Relaxed structures from a DFT study of CCHCHC(CH)CHC adsorbed on Ru(0001)

They can include metastable forms and reference structures, such as a clean host or a free molecule. Learned potentials proposed many of the starting structures, and made any amorphous part.

A slab (C7H4Ru64), relaxed in rev-vdW-DF2 with the first 32 atoms held:
75
Lattice="10.8425 0 0 -5.4212 9.3898 0 0 0 25" pbc="T T F"
Ru 0 1.565 6
Ru 2.711 1.565 6
Ru 5.421 1.565 6
Ru 8.132 1.565 6
Ru -1.355 3.912 6
Ru 1.355 3.912 6
Ru 4.066 3.912 6
Ru 6.777 3.912 6
Ru -2.711 6.26 6
Ru 0 6.26 6
Ru 2.711 6.26 6
Ru 5.421 6.26 6
Ru -4.066 8.607 6
Ru -1.355 8.607 6
Ru 1.355 8.607 6
Ru 4.066 8.607 6
Ru 1.355 0.783 8.138
Ru 4.066 0.783 8.138
Ru 6.777 0.783 8.138
Ru 9.487 0.783 8.138
Ru 0 3.13 8.138
Ru 2.711 3.13 8.138
Ru 5.421 3.13 8.138
Ru 8.132 3.13 8.138
Ru -1.355 5.477 8.138
Ru 1.355 5.477 8.138
Ru 4.066 5.477 8.138
Ru 6.777 5.477 8.138
Ru -2.711 7.825 8.138
Ru 0 7.825 8.138
Ru 2.711 7.825 8.138
Ru 5.421 7.825 8.138
Ru 5.416 1.568 10.245
Ru 8.131 1.573 10.239
Ru 1.363 8.616 10.241
Ru 2.712 1.547 10.275
Ru 0.01 1.565 10.274
Ru -1.356 3.905 10.276
Ru 1.374 3.921 10.284
Ru 4.055 3.921 10.282
Ru 6.791 3.904 10.268
Ru 2.717 6.249 10.255
Ru -2.702 6.252 10.267
Ru 0.013 6.259 10.291
Ru 5.425 6.254 10.272
Ru -4.053 8.605 10.269
Ru -1.357 8.608 10.276
Ru 4.067 8.59 10.284
Ru 1.358 0.773 12.326
Ru 4.048 0.801 12.328
Ru 2.715 3.082 12.331
Ru 5.389 3.14 12.32
Ru 0.039 3.156 12.332
Ru -1.349 5.452 12.339
Ru 6.776 5.458 12.338
Ru -2.711 7.803 12.326
Ru 5.484 7.827 12.327
Ru 9.54 0.734 12.369
Ru 6.709 0.793 12.413
Ru 8.152 3.175 12.436
Ru 1.302 5.406 12.42
Ru 4.144 5.434 12.405
Ru -0.032 7.824 12.367
Ru 2.721 7.831 12.459
C 8.13 1.588 13.641
C 2.745 6.154 13.64
C 1.374 8.736 13.831
H 0.531 8.146 14.331
C 8.757 0.639 14.509
C 2.641 8.735 14.566
C 2.846 6.367 15.07
H 9.534 0.891 15.237
C 2.906 7.652 15.521
H 2.906 5.508 15.745
H 3.106 7.888 16.57

A slab (C7H4Ru64), relaxed in rev-vdW-DF2 with the first 32 atoms held:
75
Lattice="10.8425 0 0 -5.4212 9.3898 0 0 0 25" pbc="T T F"
Ru 0 1.565 6
Ru 2.711 1.565 6
Ru 5.421 1.565 6
Ru 8.132 1.565 6
Ru -1.355 3.912 6
Ru 1.355 3.912 6
Ru 4.066 3.912 6
Ru 6.777 3.912 6
Ru -2.711 6.26 6
Ru 0 6.26 6
Ru 2.711 6.26 6
Ru 5.421 6.26 6
Ru -4.066 8.607 6
Ru -1.355 8.607 6
Ru 1.355 8.607 6
Ru 4.066 8.607 6
Ru 1.355 0.783 8.138
Ru 4.066 0.783 8.138
Ru 6.777 0.783 8.138
Ru 9.487 0.783 8.138
Ru 0 3.13 8.138
Ru 2.711 3.13 8.138
Ru 5.421 3.13 8.138
Ru 8.132 3.13 8.138
Ru -1.355 5.477 8.138
Ru 1.355 5.477 8.138
Ru 4.066 5.477 8.138
Ru 6.777 5.477 8.138
Ru -2.711 7.825 8.138
Ru 0 7.825 8.138
Ru 2.711 7.825 8.138
Ru 5.421 7.825 8.138
Ru 4.077 3.896 10.243
Ru -0.003 6.274 10.239
Ru 1.349 8.613 10.246
Ru 0.014 1.565 10.27
Ru 2.718 1.564 10.272
Ru 5.432 1.564 10.283
Ru 8.129 1.559 10.275
Ru -1.347 3.919 10.288
Ru 1.367 3.908 10.273
Ru 6.771 3.905 10.273
Ru 2.707 6.249 10.279
Ru -2.692 6.258 10.284
Ru 5.438 6.261 10.264
Ru -4.064 8.598 10.272
Ru -1.354 8.604 10.253
Ru 4.085 8.613 10.265
Ru 4.045 0.738 12.32
Ru 1.362 0.77 12.332
Ru 9.524 0.803 12.32
Ru 0.014 3.076 12.327
Ru 8.092 3.107 12.337
Ru 4.078 5.506 12.347
Ru 6.822 5.486 12.325
Ru -2.735 7.833 12.33
Ru 2.765 7.805 12.341
Ru 5.436 7.819 12.326
Ru 6.795 0.84 12.437
Ru 2.639 3.06 12.379
Ru 5.48 3.107 12.446
Ru -1.368 5.451 12.372
Ru 1.39 5.426 12.474
Ru -0.073 7.821 12.453
C 4.031 3.852 13.625
C 1.357 8.651 13.64
C 0.098 6.354 13.884
C 2.091 7.718 14.442
C 3.619 4.943 14.453
H -0.701 5.799 14.454
C 1.466 6.39 14.46
C 2.138 5.122 14.568
H 1.559 4.273 14.95
H 4.298 5.407 15.181
H 2.865 7.99 15.166

A slab (C7H4Ru64), relaxed in rev-vdW-DF2 with the first 32 atoms held:
75
Lattice="10.8425 0 0 -5.4212 9.3898 0 0 0 25" pbc="T T F"
Ru 0 1.565 6
Ru 2.711 1.565 6
Ru 5.421 1.565 6
Ru 8.132 1.565 6
Ru -1.355 3.912 6
Ru 1.355 3.912 6
Ru 4.066 3.912 6
Ru 6.777 3.912 6
Ru -2.711 6.26 6
Ru 0 6.26 6
Ru 2.711 6.26 6
Ru 5.421 6.26 6
Ru -4.066 8.607 6
Ru -1.355 8.607 6
Ru 1.355 8.607 6
Ru 4.066 8.607 6
Ru 1.355 0.783 8.138
Ru 4.066 0.783 8.138
Ru 6.777 0.783 8.138
Ru 9.487 0.783 8.138
Ru 0 3.13 8.138
Ru 2.711 3.13 8.138
Ru 5.421 3.13 8.138
Ru 8.132 3.13 8.138
Ru -1.355 5.477 8.138
Ru 1.355 5.477 8.138
Ru 4.066 5.477 8.138
Ru 6.777 5.477 8.138
Ru -2.711 7.825 8.138
Ru 0 7.825 8.138
Ru 2.711 7.825 8.138
Ru 5.421 7.825 8.138
Ru 2.731 1.558 10.231
Ru 8.115 1.566 10.225
Ru 4.059 8.58 10.244
Ru 0.01 1.553 10.254
Ru 5.427 1.55 10.309
Ru -1.349 3.913 10.274
Ru 1.36 3.912 10.268
Ru 4.076 3.916 10.272
Ru 6.788 3.909 10.277
Ru -2.703 6.244 10.271
Ru 2.715 6.243 10.268
Ru 5.428 6.246 10.28
Ru 0.006 6.264 10.276
Ru -4.052 8.59 10.254
Ru -1.353 8.626 10.284
Ru 1.356 8.626 10.281
Ru 9.531 0.68 12.335
Ru 5.431 3.171 12.333
Ru -1.347 5.52 12.327
Ru 1.353 5.519 12.323
Ru 4.074 5.479 12.329
Ru 6.781 5.47 12.334
Ru -2.7 7.78 12.329
Ru 2.695 7.778 12.322
Ru 5.422 7.782 12.314
Ru 0 7.873 12.345
Ru 1.293 0.714 12.416
Ru 0.013 3.191 12.413
Ru 2.694 3.19 12.353
Ru 8.179 3.187 12.394
Ru 4.079 0.793 12.484
Ru 6.752 0.786 12.486
C 2.603 1.585 13.672
C 8.221 1.564 13.659
C -0.068 0.744 13.972
C -0.355 2.144 14.373
C 9.018 2.445 14.463
C 2.163 2.672 14.489
C 0.731 3.044 14.611
H 5.327 9.376 14.772
H 0.527 3.984 15.134
H 8.624 3.118 15.233
H 2.856 3.178 15.171
